Relaxed structures: Cu2ZnCl4

In Cu2ZnCl4, every Zn atom was replaced by Mg, Co or Cd. Each began in the structure of Cu2ZnCl4, and the atoms and the lattice relaxed within its symmetry.

Cu2ZnCl4 (I-42m), relaxed in HSE06 (VASP):
{"group": "I-42m", "cell": {"a": 5.511, "c": 10.595}, "sites": [["Cl", "8i", 0.2397, 0.2397, 0.875], ["Cu", "4d", 0, 0.5, 0.25], ["Zn", "2a", 0, 0, 0]]}

Cu2ZnCl4 (I-42m), relaxed in PBEsol (Quantum ESPRESSO):
{"group": "I-42m", "cell": {"a": 5.294, "c": 10.381}, "sites": [["Cl", "8i", 0.2493, 0.2493, 0.3766], ["Cu", "4d", 0, 0.5, 0.25], ["Zn", "2a", 0, 0, 0]]}

Cu2ZnCl4 (I-42m), relaxed in r2SCAN (VASP):
{"group": "I-42m", "cell": {"a": 5.358, "c": 10.506}, "sites": [["Cl", "8i", 0.2482, 0.2482, 0.8771], ["Cu", "4d", 0, 0.5, 0.25], ["Zn", "2a", 0, 0, 0]]}

Cu2MgCl4 (I-42m), relaxed in HSE06 (VASP):
{"group": "I-42m", "cell": {"a": 5.507, "c": 10.825}, "sites": [["Cl", "8i", 0.2447, 0.2447, 0.873], ["Cu", "4d", 0, 0.5, 0.25], ["Mg", "2a", 0, 0, 0]]}

Cu2MgCl4 (I-42m), relaxed in PBEsol (Quantum ESPRESSO):
{"group": "I-42m", "cell": {"a": 5.329, "c": 10.524}, "sites": [["Cl", "8i", 0.2422, 0.2422, 0.3739], ["Cu", "4d", 0, 0.5, 0.25], ["Mg", "2a", 0, 0, 0]]}

Cu2MgCl4 (I-42m), relaxed in r2SCAN (VASP):
{"group": "I-42m", "cell": {"a": 5.38, "c": 10.685}, "sites": [["Cl", "8i", 0.2466, 0.2466, 0.3746], ["Cu", "4d", 0, 0.5, 0.25], ["Mg", "2a", 0, 0, 0]]}

Cu2CoCl4 (I-42m), spin-polarized, relaxed in PBEsol (Quantum ESPRESSO):
{"group": "I-42m", "cell": {"a": 5.274, "c": 10.209}, "sites": [["Cl", "8i", 0.2476, 0.2476, 0.8775], ["Co", "2a", 0, 0, 0], ["Cu", "4d", 0, 0.5, 0.25]]}

Cu2CoCl4 (I-42m), spin-polarized, relaxed in r2SCAN (VASP):
{"group": "I-42m", "cell": {"a": 5.356, "c": 10.363}, "sites": [["Cl", "8i", 0.2476, 0.2476, 0.8772], ["Co", "2a", 0, 0, 0], ["Cu", "4d", 0, 0.5, 0.25]]}

Cu2CdCl4 (I-42m), relaxed in HSE06 (VASP):
{"group": "I-42m", "cell": {"a": 5.505, "c": 11.456}, "sites": [["Cd", "2a", 0, 0, 0], ["Cl", "8i", 0.2459, 0.2459, 0.3666], ["Cu", "4d", 0, 0.5, 0.25]]}

Cu2CdCl4 (I-42m), relaxed in PBEsol (Quantum ESPRESSO):
{"group": "I-42m", "cell": {"a": 5.302, "c": 11.159}, "sites": [["Cd", "2a", 0, 0, 0], ["Cl", "8i", 0.2338, 0.2338, 0.3675], ["Cu", "4d", 0, 0.5, 0.25]]}

Cu2CdCl4 (I-42m), relaxed in r2SCAN (VASP):
{"group": "I-42m", "cell": {"a": 5.366, "c": 11.267}, "sites": [["Cd", "2a", 0, 0, 0], ["Cl", "8i", 0.2349, 0.2349, 0.3683], ["Cu", "4d", 0, 0.5, 0.25]]}

Cu2CdCl4 (I-42m), held on the lattice of Cu2ZnCl4, relaxed in HSE06 (VASP):
{"group": "I-42m", "cell": {"a": 5.515, "c": 10.594}, "sites": [["Cd", "2a", 0, 0, 0], ["Cl", "8i", 0.2343, 0.2343, 0.3713], ["Cu", "4d", 0, 0.5, 0.25]]}

Cu2CdCl4 (I-42m), held on the lattice of Cu2ZnCl4, relaxed in PBEsol (Quantum ESPRESSO):
{"group": "I-42m", "cell": {"a": 5.294, "c": 10.382}, "sites": [["Cd", "2a", 0, 0, 0], ["Cl", "8i", 0.2221, 0.2221, 0.3727], ["Cu", "4d", 0, 0.5, 0.25]]}

Cu2CdCl4 (I-42m), held on the lattice of Cu2ZnCl4, relaxed in r2SCAN (VASP):
{"group": "I-42m", "cell": {"a": 5.359, "c": 10.507}, "sites": [["Cd", "2a", 0, 0, 0], ["Cl", "8i", 0.2243, 0.2243, 0.3727], ["Cu", "4d", 0, 0.5, 0.25]]}
